Relaxed structures: InAs0.875P0.125/In0.9375Ga0.0625As0.25P0.75 on InP(001)

Each layer is strained to the substrate's lattice, and an alloy is one quasirandom cell.

A superlattice of the two layers (As26GaIn47P22), relaxed in r2SCAN:
96
Lattice="8.3226 0 0 0 8.3226 0 0 0 36.541" pbc="T T T"
In 4.162 0.004 0.759
In 8.322 0.002 0.759
In 4.21 4.16 0.821
In 8.272 4.159 0.818
As 2.08 0.004 2.331
As 6.243 0.004 2.334
As 2.078 4.158 2.335
P 6.243 4.158 2.352
In 2.075 2.081 3.91
In 6.247 2.118 3.873
In 2.078 6.242 3.899
In 6.243 6.206 3.862
As 4.171 2.085 5.458
As 8.312 2.085 5.48
As 4.171 6.237 5.452
As 8.312 6.237 5.457
In 0 4.173 7.05
In 4.161 4.163 7.032
In 4.167 8.321 7.024
In 8.317 8.311 7.042
As 2.089 4.174 8.613
As 6.234 4.174 8.613
As 2.089 8.309 8.611
As 6.233 8.309 8.612
In 2.083 2.084 10.169
In 6.239 2.079 10.162
In 2.126 6.237 10.213
In 6.2 6.242 10.206
As 4.166 2.085 11.74
As 8.318 2.088 11.735
P 4.167 6.235 11.741
As 8.32 6.235 11.733
In 4.198 4.202 13.28
In 8.285 4.164 13.319
In 4.164 8.279 13.257
In 8.321 8.321 13.293
As 2.09 4.167 14.832
P 6.232 4.169 14.815
As 2.09 8.316 14.848
As 6.234 8.317 14.852
In 2.084 2.088 16.407
In 6.238 2.141 16.353
In 2.078 6.235 16.419
In 6.245 6.183 16.366
As 4.178 2.108 17.953
As 8.306 2.115 17.955
As 4.179 6.216 17.959
As 8.306 6.207 17.971
In 4.211 0.002 19.483
In 8.273 0.003 19.487
In 0.005 4.157 19.597
In 4.159 4.16 19.564
As 2.083 0.004 20.995
P 6.24 0.004 21.002
P 2.102 4.159 21.074
P 6.224 4.158 21.052
In 6.222 2.06 22.502
In 6.225 6.264 22.493
In 2.106 2.091 22.565
In 2.103 6.233 22.555
P 8.302 2.083 23.964
P 8.303 6.24 23.959
P 4.188 6.343 24.033
P 4.188 1.983 24.053
In 8.28 -0.001 25.421
In 4.206 4.173 25.41
In 8.273 4.163 25.424
Ga 4.215 8.314 25.404
As 2.191 8.311 26.824
P 6.134 8.312 26.83
As 2.085 4.173 26.92
P 6.232 4.172 26.922
In 6.177 2.063 28.333
In 2.143 2.053 28.421
In 6.215 6.26 28.374
In 2.098 6.27 28.462
P 4.188 2.084 29.918
As 8.296 2.066 29.869
P 4.184 6.24 29.916
P 8.294 6.255 29.871
In 4.173 4.164 31.395
In 8.312 4.201 31.392
In 4.208 8.321 31.377
In 8.273 8.281 31.399
P 2.08 4.168 32.861
P 6.243 4.168 32.881
As 2.085 8.317 32.901
P 6.234 8.315 32.907
In 2.078 2.137 34.399
In 6.245 2.088 34.357
In 2.083 6.186 34.411
In 6.24 6.233 34.369
P 4.176 2.104 35.85
P 8.308 2.101 35.853
P 4.176 6.218 35.865
P 8.308 6.222 35.859
